Relaxed structures from a DFT study of an adlayer of EtCp on Ru(10-11)

They can include metastable forms and reference structures, such as a clean host or a free molecule. Learned potentials proposed many of the starting structures, and made any amorphous part.

A slab (C42H54Ru96), relaxed in rev-vdW-DF2 with the first 48 atoms held:
192
Lattice="12.7002 0 0 -2.2867 12.4927 0 0 0 27.5" pbc="T T F"
Ru -0.196 1.928 6
Ru 6.154 1.928 6
Ru 1.54 4.01 6
Ru 7.89 4.01 6
Ru 3.275 6.092 6
Ru 9.625 6.092 6
Ru -1.339 8.174 6
Ru 5.011 8.174 6
Ru 0.396 10.256 6
Ru 6.746 10.256 6
Ru 2.132 12.338 6
Ru 8.482 12.338 6
Ru 2.401 1.528 6.343
Ru 8.751 1.528 6.343
Ru 4.136 3.61 6.343
Ru 10.486 3.61 6.343
Ru -0.478 5.692 6.343
Ru 5.872 5.692 6.343
Ru 1.257 7.774 6.343
Ru 7.607 7.774 6.343
Ru 2.993 9.856 6.343
Ru 9.343 9.856 6.343
Ru -1.622 11.938 6.343
Ru 4.728 11.938 6.343
Ru 4.419 1.61 8.058
Ru 10.769 1.61 8.058
Ru -0.196 3.692 8.058
Ru 6.154 3.692 8.058
Ru 1.54 5.774 8.058
Ru 7.89 5.774 8.058
Ru 3.275 7.856 8.058
Ru 9.625 7.856 8.058
Ru -1.339 9.939 8.058
Ru 5.011 9.939 8.058
Ru 0.396 12.021 8.058
Ru 6.746 12.021 8.058
Ru 0.665 1.21 8.401
Ru 7.015 1.21 8.401
Ru 2.401 3.292 8.401
Ru 8.751 3.292 8.401
Ru 4.136 5.374 8.401
Ru 10.486 5.374 8.401
Ru -0.478 7.456 8.401
Ru 5.872 7.456 8.401
Ru 1.257 9.539 8.401
Ru 7.607 9.539 8.401
Ru 2.993 11.621 8.401
Ru 9.343 11.621 8.401
Ru 2.661 1.293 10.1
Ru 9.011 1.293 10.1
Ru 4.414 3.389 10.141
Ru 10.765 3.389 10.14
Ru -0.218 5.458 10.1
Ru 6.132 5.458 10.1
Ru 1.536 7.553 10.141
Ru 7.886 7.553 10.141
Ru 3.253 9.622 10.1
Ru 9.603 9.622 10.1
Ru -1.343 11.718 10.141
Ru 5.007 11.718 10.141
Ru 5.245 0.913 10.491
Ru 11.595 0.913 10.49
Ru 0.675 2.976 10.488
Ru 7.025 2.976 10.488
Ru 2.366 5.077 10.491
Ru 8.716 5.077 10.491
Ru 4.146 7.141 10.488
Ru 10.496 7.141 10.488
Ru -0.513 9.241 10.491
Ru 5.837 9.241 10.491
Ru 1.267 11.305 10.488
Ru 7.617 11.305 10.488
Ru 1.029 0.912 12.144
Ru 7.379 0.912 12.145
Ru 2.694 3.012 12.119
Ru 9.044 3.012 12.119
Ru 4.5 5.076 12.145
Ru 10.85 5.076 12.145
Ru -0.185 7.176 12.119
Ru 6.165 7.176 12.118
Ru 1.621 9.24 12.145
Ru 7.971 9.24 12.145
Ru 3.286 11.34 12.119
Ru 9.636 11.34 12.118
Ru 3.608 0.541 12.55
Ru 5.321 2.633 12.502
Ru 11.671 2.633 12.502
Ru 0.729 4.705 12.55
Ru 2.442 6.798 12.502
Ru 8.793 6.798 12.503
Ru -0.437 10.962 12.503
Ru 5.914 10.962 12.502
Ru 9.958 0.541 12.551
Ru 7.079 4.705 12.55
Ru 4.2 8.87 12.55
Ru 10.55 8.87 12.55
C 0.481 0.014 14.116
C 6.83 0.014 14.117
C 0.134 1.432 14.145
C 6.483 1.432 14.146
C 3.951 4.179 14.117
C 10.301 4.178 14.117
C 3.605 5.597 14.146
C 9.955 5.595 14.146
C 1.073 8.342 14.117
C 7.423 8.343 14.117
C 0.725 9.76 14.146
C 7.076 9.76 14.146
C 2.698 3.396 14.225
C 9.048 3.394 14.225
C -0.181 7.559 14.225
C 6.169 7.559 14.225
C 3.29 11.723 14.225
C 9.641 11.723 14.224
C 5.034 1.515 14.361
C 11.386 1.515 14.361
C 2.156 5.68 14.361
C 8.506 5.679 14.361
C -0.723 9.843 14.361
C 5.628 9.844 14.361
C 4.456 0.17 14.507
C 10.808 0.17 14.507
C 1.578 4.335 14.507
C 7.928 4.334 14.507
C -1.301 8.498 14.507
C 5.049 8.499 14.507
H 0.813 2.114 14.63
H 7.161 2.114 14.631
H 4.283 6.279 14.631
H 10.633 6.278 14.631
H 1.404 10.443 14.631
H 7.755 10.443 14.631
H 4.854 3.925 14.671
H 11.205 3.924 14.67
H 1.976 8.089 14.67
H 8.325 8.089 14.671
H -0.903 12.253 14.67
H 5.447 12.254 14.671
H 2.724 2.443 14.757
H 9.075 2.441 14.757
H -0.154 6.606 14.757
H 6.196 6.606 14.757
H 3.317 10.77 14.757
H 9.667 10.77 14.755
H 4.653 2.245 15.073
H 11.005 2.245 15.073
H 1.776 6.41 15.073
H 8.125 6.409 15.073
H -1.104 10.573 15.073
H 5.247 10.574 15.073
C 3.638 0.027 15.794
C 9.996 0.026 15.798
H 0.135 3.29 15.817
H 6.482 3.292 15.816
C 0.763 4.192 15.796
C 7.113 4.191 15.796
H 3.606 7.456 15.819
H 9.952 7.456 15.815
C 4.235 8.356 15.797
C 10.583 8.355 15.795
H 0.718 11.622 15.812
H 7.08 11.618 15.821
H 2.945 0.883 15.875
H 9.299 0.879 15.883
H 0.064 5.044 15.877
H 6.417 5.045 15.879
H 3.539 9.209 15.88
H 9.887 9.209 15.877
C 4.541 0 17.038
C 10.908 0.006 17.036
H 2.342 3.303 17.024
H 8.689 3.292 17.023
C 1.669 4.174 17.037
C 8.02 4.167 17.037
H -0.544 7.457 17.024
H 5.815 7.462 17.022
C -1.213 8.331 17.038
C 5.145 8.336 17.037
H 2.918 11.614 17.026
H 9.292 11.626 17.019
H 5.178 0.898 17.088
H 11.537 0.909 17.083
H 2.297 5.078 17.086
H 8.652 5.068 17.087
H -0.581 9.232 17.088
H 5.775 9.238 17.083
H 1.07 4.126 17.959
H 7.421 4.12 17.959
H 4.548 8.29 17.96
H 10.887 8.284 17.959
H 8.026 12.449 17.961
H 1.652 12.45 17.958

A slab (C42H54Ru96), relaxed in rev-vdW-DF2 with the first 48 atoms held:
192
Lattice="12.7002 0 0 -2.2867 12.4927 0 0 0 27.5" pbc="T T F"
Ru -0.196 1.928 6
Ru 6.154 1.928 6
Ru 1.54 4.01 6
Ru 7.89 4.01 6
Ru 3.275 6.092 6
Ru 9.625 6.092 6
Ru -1.339 8.174 6
Ru 5.011 8.174 6
Ru 0.396 10.256 6
Ru 6.746 10.256 6
Ru 2.132 12.338 6
Ru 8.482 12.338 6
Ru 2.401 1.528 6.343
Ru 8.751 1.528 6.343
Ru 4.136 3.61 6.343
Ru 10.486 3.61 6.343
Ru -0.478 5.692 6.343
Ru 5.872 5.692 6.343
Ru 1.257 7.774 6.343
Ru 7.607 7.774 6.343
Ru 2.993 9.856 6.343
Ru 9.343 9.856 6.343
Ru -1.622 11.938 6.343
Ru 4.728 11.938 6.343
Ru 4.419 1.61 8.058
Ru 10.769 1.61 8.058
Ru -0.196 3.692 8.058
Ru 6.154 3.692 8.058
Ru 1.54 5.774 8.058
Ru 7.89 5.774 8.058
Ru 3.275 7.856 8.058
Ru 9.625 7.856 8.058
Ru -1.339 9.939 8.058
Ru 5.011 9.939 8.058
Ru 0.396 12.021 8.058
Ru 6.746 12.021 8.058
Ru 0.665 1.21 8.401
Ru 7.015 1.21 8.401
Ru 2.401 3.292 8.401
Ru 8.751 3.292 8.401
Ru 4.136 5.374 8.401
Ru 10.486 5.374 8.401
Ru -0.478 7.456 8.401
Ru 5.872 7.456 8.401
Ru 1.257 9.539 8.401
Ru 7.607 9.539 8.401
Ru 2.993 11.621 8.401
Ru 9.343 11.621 8.401
Ru 2.671 1.285 10.136
Ru 9.02 1.279 10.134
Ru 10.755 3.397 10.131
Ru 6.152 5.447 10.137
Ru -0.225 5.466 10.115
Ru 1.533 7.555 10.148
Ru 7.879 7.556 10.145
Ru 3.258 9.626 10.134
Ru 9.608 9.627 10.139
Ru -1.362 11.731 10.13
Ru 5.007 11.714 10.126
Ru 4.424 3.373 10.157
Ru 5.242 0.909 10.485
Ru 11.604 0.916 10.476
Ru 0.686 2.985 10.489
Ru 7.007 2.968 10.487
Ru 2.376 5.074 10.494
Ru 8.741 5.08 10.463
Ru 4.135 7.137 10.465
Ru 10.477 7.152 10.512
Ru -0.503 9.237 10.485
Ru 5.848 9.243 10.471
Ru 1.248 11.298 10.484
Ru 7.603 11.289 10.49
Ru 7.367 0.911 12.143
Ru 9.058 3.025 12.11
Ru -0.191 7.213 12.14
Ru 6.184 7.164 12.106
Ru 7.961 9.273 12.144
Ru 3.323 11.327 12.141
Ru 0.978 0.942 12.175
Ru 2.701 3.039 12.16
Ru 4.487 5.069 12.151
Ru 10.837 5.095 12.163
Ru 1.562 9.257 12.185
Ru 9.65 11.381 12.155
Ru -0.495 10.97 12.446
Ru 3.569 0.499 12.512
Ru 9.925 0.574 12.542
Ru 5.319 2.578 12.524
Ru 11.645 2.668 12.451
Ru 0.71 4.707 12.532
Ru 7.059 4.672 12.534
Ru 2.442 6.783 12.466
Ru 8.778 6.782 12.505
Ru 4.15 8.876 12.512
Ru 5.952 10.943 12.515
Ru 10.503 8.875 12.609
C 5.652 8.422 13.919
C 8.628 4.178 14.038
H 6.079 7.338 13.972
C -0.02 0.215 14.082
C 9.488 5.398 14.068
H 7.76 9.18 14.077
C 6.657 9.508 14.093
C 4.217 12.386 14.05
C 6.482 1.363 14.193
C 0.008 1.677 14.191
H 9.086 3.174 14.204
C 3.978 4.398 14.163
C 3.66 5.81 14.189
C -0.176 7.659 14.235
C 0.964 8.614 14.183
C 0.413 9.959 14.19
C 2.839 11.911 14.231
C 8.963 12.295 14.23
C 2.718 3.636 14.25
C -1.061 9.847 14.332
H 10.559 5.318 14.375
C 2.229 5.942 14.42
C 5.109 1.736 14.508
C 11.366 2.157 14.487
C 1.611 4.602 14.527
H 5.013 11.822 14.543
C 4.25 0.544 14.594
C 10.455 0.997 14.59
H 0.895 2.171 14.565
H 4.384 6.493 14.609
C -1.39 8.44 14.585
H 2.692 10.91 14.637
H 7.319 1.881 14.655
H 4.88 4.119 14.694
C 7.385 4.487 14.748
C 8.642 6.442 14.68
H 0.947 10.727 14.726
H 8.729 11.334 14.696
H -1.555 12.192 14.675
H 2.731 2.705 14.816
H -0.056 6.72 14.777
H 1.879 8.454 14.754
C 4.562 8.74 14.838
H -1.597 10.567 14.945
H 11.188 3.047 15.1
H 1.87 6.709 15.105
H 9.001 7.371 15.089
H 4.924 2.533 15.227
H 6.749 3.745 15.229
C 7.457 5.829 15.186
H 3.782 8.059 15.17
C 6.286 10.189 15.334
H 2.439 1.171 15.632
H 8.685 0.31 15.66
C 5.042 9.749 15.749
C 3.269 0.458 15.759
C 9.514 1.016 15.779
C 0.794 4.413 15.806
H -0.037 5.139 15.841
H 6.908 10.917 15.846
H 0.498 11.966 15.794
H 9.057 2.019 15.857
H 0.332 3.421 15.851
C 10.826 8.167 16.013
H 8.822 9.091 15.965
H 10.566 7.104 16.138
H 5.59 6.043 16.235
H 6.597 7.507 16.224
C 6.629 6.408 16.291
H -0.967 8.305 16.64
C 9.731 9.069 16.587
H 10.078 10.109 16.688
H 3.267 10.433 16.728
C 4.296 10.127 16.995
C 3.93 0.713 17.123
C 10.27 0.735 17.088
H 2.492 3.856 17.07
C 1.663 4.583 17.065
H 2.104 5.59 17.125
H 8.4 12.207 17.098
H 11.111 1.435 17.209
H 4.322 1.738 17.201
H 4.768 0.022 17.293
H 5.003 12.168 17.292
H 9.437 8.727 17.591
H 4.168 9.213 17.606
C 7.223 6.006 17.656
H 7.233 4.913 17.775
H 8.258 6.366 17.753
C 4.952 11.215 17.84
H 3.201 0.573 17.936
H 9.608 0.841 17.961
H 1.066 4.421 17.975
H 5.978 10.934 18.123
H 6.629 6.438 18.475
H 4.384 11.39 18.765

A slab (C49H63Ru96), relaxed in rev-vdW-DF2 with the first 48 atoms held:
208
Lattice="12.7002 0 0 -2.2867 12.4927 0 0 0 27.5" pbc="T T F"
Ru -0.196 1.928 6
Ru 6.154 1.928 6
Ru 1.54 4.01 6
Ru 7.89 4.01 6
Ru 3.275 6.092 6
Ru 9.625 6.092 6
Ru -1.339 8.174 6
Ru 5.011 8.174 6
Ru 0.396 10.256 6
Ru 6.746 10.256 6
Ru 2.132 12.338 6
Ru 8.482 12.338 6
Ru 2.401 1.528 6.343
Ru 8.751 1.528 6.343
Ru 4.136 3.61 6.343
Ru 10.486 3.61 6.343
Ru -0.478 5.692 6.343
Ru 5.872 5.692 6.343
Ru 1.257 7.774 6.343
Ru 7.607 7.774 6.343
Ru 2.993 9.856 6.343
Ru 9.343 9.856 6.343
Ru -1.622 11.938 6.343
Ru 4.728 11.938 6.343
Ru 4.419 1.61 8.058
Ru 10.769 1.61 8.058
Ru -0.196 3.692 8.058
Ru 6.154 3.692 8.058
Ru 1.54 5.774 8.058
Ru 7.89 5.774 8.058
Ru 3.275 7.856 8.058
Ru 9.625 7.856 8.058
Ru -1.339 9.939 8.058
Ru 5.011 9.939 8.058
Ru 0.396 12.021 8.058
Ru 6.746 12.021 8.058
Ru 0.665 1.21 8.401
Ru 7.015 1.21 8.401
Ru 2.401 3.292 8.401
Ru 8.751 3.292 8.401
Ru 4.136 5.374 8.401
Ru 10.486 5.374 8.401
Ru -0.478 7.456 8.401
Ru 5.872 7.456 8.401
Ru 1.257 9.539 8.401
Ru 7.607 9.539 8.401
Ru 2.993 11.621 8.401
Ru 9.343 11.621 8.401
Ru 2.688 1.324 10.129
Ru 9.008 1.302 10.137
Ru 10.77 3.389 10.141
Ru -0.206 5.467 10.145
Ru 6.137 5.454 10.108
Ru 1.535 7.541 10.127
Ru 3.256 9.647 10.139
Ru 9.62 9.61 10.121
Ru 4.996 11.706 10.103
Ru 4.401 3.371 10.153
Ru 7.886 7.55 10.155
Ru -1.343 11.706 10.158
Ru 5.28 0.865 10.482
Ru 11.621 0.914 10.458
Ru 0.636 2.987 10.495
Ru 7.005 2.989 10.457
Ru 2.389 5.056 10.497
Ru 8.74 5.077 10.487
Ru 4.104 7.158 10.481
Ru 10.467 7.157 10.468
Ru -0.483 9.227 10.469
Ru 5.864 9.231 10.465
Ru 1.263 11.338 10.491
Ru 7.571 11.293 10.463
Ru 0.959 0.975 12.119
Ru 2.719 3.01 12.128
Ru 9.087 3.048 12.085
Ru 4.457 5.028 12.143
Ru 6.156 7.14 12.076
Ru -0.096 7.166 12.109
Ru 1.555 9.262 12.139
Ru 9.634 11.299 12.087
Ru 7.264 1.013 12.157
Ru 10.831 5.086 12.188
Ru 7.919 9.237 12.202
Ru 3.354 11.366 12.247
Ru 3.579 0.614 12.402
Ru 6.985 4.693 12.433
Ru 10.525 8.876 12.444
Ru 5.883 10.994 12.399
Ru 9.88 0.545 12.525
Ru 11.659 2.611 12.469
Ru 2.486 6.786 12.479
Ru 8.742 6.786 12.635
Ru 4.149 8.845 12.625
Ru -0.467 11.057 12.565
Ru 0.655 4.687 12.671
Ru 5.279 2.648 12.993
H 4.278 4.783 13.9
C 3.201 5.339 13.937
C 6.614 9.469 14.018
C 1.223 10.5 13.974
C 9.293 2.798 14.131
C 8.116 3.67 14.06
C 10.241 6.026 14.091
C 6.325 7.102 14.143
C -0.92 7.834 14.069
C 5.577 8.408 14.14
C 10.03 11.099 14.131
C 2.311 11.493 14.142
C 8.851 11.99 14.108
C 0.429 0.801 14.167
C 11.635 0.888 14.168
C 7.365 1.452 14.218
C -0.157 6.578 14.161
C 10.363 7.513 14.169
C 1.758 9.185 14.231
C 8.86 1.38 14.28
H 2.271 3.302 14.265
C 7.879 8.861 14.329
C 2.116 4.402 14.353
C 11.613 5.43 14.362
H 0.214 10.722 14.388
C 6.971 2.861 14.541
H 8.207 4.667 14.498
C 7.71 7.393 14.548
C 3.174 9.342 14.502
H 6.402 10.471 14.454
C 3.511 10.772 14.527
C -1.472 11.868 14.46
H 10.217 3.171 14.569
H -0.551 8.722 14.578
H 9.963 10.129 14.618
H 2.123 12.456 14.615
H 0.929 1.584 14.737
H 9.511 5.567 14.746
H 5.84 6.259 14.65
H 0.765 6.603 14.732
H 1.222 8.4 14.747
H 7.974 11.662 14.668
H 2.78 0.681 14.816
H 6.805 0.709 14.779
H 11.182 1.524 14.927
C 3.234 6.382 14.922
H 8.593 9.405 14.939
C 4.245 2.402 14.994
H 4.019 7.113 14.973
H 9.855 8.026 14.979
H 9.268 0.794 15.122
H 5.137 1.757 15.096
H 5.098 8.504 15.126
C 3.127 1.522 15.401
H 3.52 8.782 15.367
H 5.225 11.857 15.463
H -0.103 2.944 15.613
C 1.767 4.846 15.682
C 4.42 11.151 15.699
C 11.58 4.88 15.837
H -0.91 10.381 15.942
C -1.022 11.482 15.894
H 7.818 5.795 16.017
C 2.349 6.069 15.985
C 8.016 6.878 15.965
H 4.936 10.235 16.024
C 6.909 3.114 16.076
C 4.228 3.421 16.069
H 4.812 4.335 16.084
H 10.585 5.129 16.241
H -0.044 11.894 16.176
H 10.97 2.827 16.323
C 11.877 3.441 16.271
H 6.64 4.167 16.25
H 9.068 7.014 16.259
H 1.175 4.278 16.379
H -0.44 5.554 16.378
C 2.665 1.877 16.638
H 6.129 2.515 16.556
H 9.019 3.513 16.602
H 5.408 0.147 16.676
H 8.528 1.815 16.832
H 9.687 11.325 16.801
H -0.033 0.463 16.879
C 8.187 2.858 16.892
H 6.072 7.361 16.855
C 3.604 11.674 16.891
C -2.075 11.884 16.939
C 7.139 7.565 17.023
H 1.363 7.702 16.961
H 7.28 8.658 17.016
C 3.361 3.064 17.065
H 1.892 1.373 17.216
C 2.067 6.883 17.218
H 2.804 10.963 17.158
H -0.406 3.439 17.293
H 3.796 8.232 17.259
H 4.252 11.806 17.771
H 7.959 3.067 17.95
H 1.525 6.247 17.938
C 3.288 7.503 17.907
H 7.395 7.198 18.029
H -1.705 11.675 17.955
H 4.027 6.737 18.184
C 3.195 3.705 18.406
H 3.668 4.698 18.4
H 2.123 3.862 18.628
H 2.989 8.034 18.822
H 4.893 2.717 19.354
C 3.814 2.853 19.524
H 3.357 1.853 19.558
H 3.677 3.324 20.509

A slab (C49H63Ru96), relaxed in rev-vdW-DF2 with the first 48 atoms held:
208
Lattice="12.7002 0 0 -2.2867 12.4927 0 0 0 27.5" pbc="T T F"
Ru -0.196 1.928 6
Ru 6.154 1.928 6
Ru 1.54 4.01 6
Ru 7.89 4.01 6
Ru 3.275 6.092 6
Ru 9.625 6.092 6
Ru -1.339 8.174 6
Ru 5.011 8.174 6
Ru 0.396 10.256 6
Ru 6.746 10.256 6
Ru 2.132 12.338 6
Ru 8.482 12.338 6
Ru 2.401 1.528 6.343
Ru 8.751 1.528 6.343
Ru 4.136 3.61 6.343
Ru 10.486 3.61 6.343
Ru -0.478 5.692 6.343
Ru 5.872 5.692 6.343
Ru 1.257 7.774 6.343
Ru 7.607 7.774 6.343
Ru 2.993 9.856 6.343
Ru 9.343 9.856 6.343
Ru -1.622 11.938 6.343
Ru 4.728 11.938 6.343
Ru 4.419 1.61 8.058
Ru 10.769 1.61 8.058
Ru -0.196 3.692 8.058
Ru 6.154 3.692 8.058
Ru 1.54 5.774 8.058
Ru 7.89 5.774 8.058
Ru 3.275 7.856 8.058
Ru 9.625 7.856 8.058
Ru -1.339 9.939 8.058
Ru 5.011 9.939 8.058
Ru 0.396 12.021 8.058
Ru 6.746 12.021 8.058
Ru 0.665 1.21 8.401
Ru 7.015 1.21 8.401
Ru 2.401 3.292 8.401
Ru 8.751 3.292 8.401
Ru 4.136 5.374 8.401
Ru 10.486 5.374 8.401
Ru -0.478 7.456 8.401
Ru 5.872 7.456 8.401
Ru 1.257 9.539 8.401
Ru 7.607 9.539 8.401
Ru 2.993 11.621 8.401
Ru 9.343 11.621 8.401
Ru 2.699 1.323 10.125
Ru 9.012 1.305 10.125
Ru 10.769 3.396 10.144
Ru -0.206 5.464 10.145
Ru 6.133 5.453 10.102
Ru 1.535 7.542 10.128
Ru 3.253 9.647 10.139
Ru 9.62 9.608 10.118
Ru 4.989 11.713 10.113
Ru 4.403 3.372 10.16
Ru 7.883 7.551 10.152
Ru -1.342 11.71 10.156
Ru 5.288 0.873 10.5
Ru 11.623 0.915 10.459
Ru 0.639 2.98 10.492
Ru 6.994 2.987 10.466
Ru 2.389 5.052 10.503
Ru 8.739 5.081 10.49
Ru 4.104 7.152 10.477
Ru 10.466 7.154 10.47
Ru -0.482 9.228 10.469
Ru 5.861 9.23 10.458
Ru 1.262 11.337 10.489
Ru 7.572 11.291 10.462
Ru 0.958 0.976 12.129
Ru 2.733 3.004 12.135
Ru 9.074 3.058 12.069
Ru 4.446 5.038 12.149
Ru 6.153 7.138 12.073
Ru -0.097 7.165 12.109
Ru 1.552 9.263 12.139
Ru 9.631 11.297 12.078
Ru 7.319 0.971 12.196
Ru 10.833 5.084 12.2
Ru 7.915 9.235 12.199
Ru 3.356 11.359 12.249
Ru 3.571 0.602 12.408
Ru 6.975 4.697 12.447
Ru 10.524 8.877 12.441
Ru 5.881 10.974 12.391
Ru 9.892 0.543 12.489
Ru 11.658 2.611 12.455
Ru 2.485 6.789 12.478
Ru 8.737 6.789 12.632
Ru 4.145 8.841 12.618
Ru -0.483 11.061 12.562
Ru 0.661 4.684 12.66
Ru 5.276 2.643 13.019
H 4.263 4.781 13.907
C 3.194 5.35 13.947
C 6.595 9.459 14.008
C 1.188 10.494 13.98
C 8.596 1.391 14.143
C 9.159 2.769 14.1
C 8.055 3.736 14.099
C 10.224 6.055 14.091
C 6.323 7.091 14.142
C -0.917 7.843 14.07
C 5.565 8.393 14.135
C 9.987 11.091 14.125
C 2.255 11.513 14.119
C 8.789 11.95 14.114
C 0.331 0.812 14.157
C 11.525 0.856 14.177
C 7.088 1.589 14.242
C -0.17 6.578 14.158
C 10.363 7.539 14.168
C 1.76 9.192 14.23
H 2.242 3.32 14.272
C 7.865 8.863 14.324
C 2.101 4.421 14.359
C 11.584 5.441 14.358
H 6.37 10.46 14.442
H 0.182 10.69 14.407
C -1.529 11.884 14.446
C 3.176 9.38 14.487
C 3.483 10.821 14.489
C 6.875 3.006 14.61
H 10.095 3.025 14.588
H 8.247 4.691 14.582
C 7.705 7.397 14.55
H -0.536 8.724 14.581
H 9.951 10.114 14.602
H 2.049 12.473 14.595
H 0.818 1.596 14.74
H 5.842 6.246 14.651
H 0.751 6.595 14.729
H 1.248 8.391 14.747
H 7.91 11.6 14.657
H 2.703 0.713 14.8
H 6.557 0.862 14.85
H 9.494 5.61 14.753
H 8.952 0.675 14.901
H 11.054 1.47 14.944
C 3.222 6.398 14.929
H 8.569 9.412 14.941
C 4.188 2.417 15.02
H 4.003 7.133 14.982
H 9.855 8.058 14.974
H 5.088 8.491 15.123
H 5.047 1.759 15.227
C 3.047 1.545 15.4
H 3.534 8.844 15.364
H 5.141 11.983 15.42
H -0.148 2.951 15.563
C 1.74 4.873 15.681
C 4.387 11.225 15.655
C 11.542 4.881 15.825
H 4.964 10.333 15.947
H -0.952 10.405 15.928
C -1.075 11.505 15.881
H 7.847 5.821 16.045
C 2.328 6.093 15.985
C 8.017 6.906 15.974
C 6.837 3.244 16.142
C 4.142 3.438 16.1
H 4.723 4.353 16.128
C 11.842 3.439 16.238
H 10.543 5.12 16.225
H -0.102 11.926 16.166
H 10.933 2.828 16.29
H 6.594 4.298 16.347
H 9.064 7.074 16.268
H 1.131 4.313 16.371
H -0.486 5.555 16.38
C 2.573 1.889 16.634
H 6.058 2.65 16.627
H 8.966 3.594 16.624
H 5.298 0.105 16.697
H 8.468 1.887 16.748
H 9.638 11.312 16.791
H 12.588 0.462 16.868
C 8.139 2.926 16.897
H 6.059 7.348 16.856
C 3.563 11.662 16.876
C -2.134 11.889 16.927
C 7.12 7.586 17.02
H 1.358 7.741 16.955
H 7.229 8.682 16.996
C 3.268 3.069 17.084
H 2.819 10.892 17.139
H 1.79 1.385 17.197
C 2.047 6.912 17.215
H -0.429 3.418 17.255
H 3.8 8.229 17.259
H 4.219 11.816 17.748
H 1.493 6.284 17.933
C 3.276 7.512 17.908
H -1.759 11.686 17.943
H 7.951 3.06 17.975
H 7.386 7.244 18.033
H 4 6.733 18.189
C 3.081 3.7 18.427
H 3.555 4.693 18.436
H 2.005 3.857 18.631
H 2.984 8.051 18.821
H 4.76 2.703 19.399
H 3.219 1.839 19.568
C 3.678 2.839 19.55
H 3.523 3.303 20.536
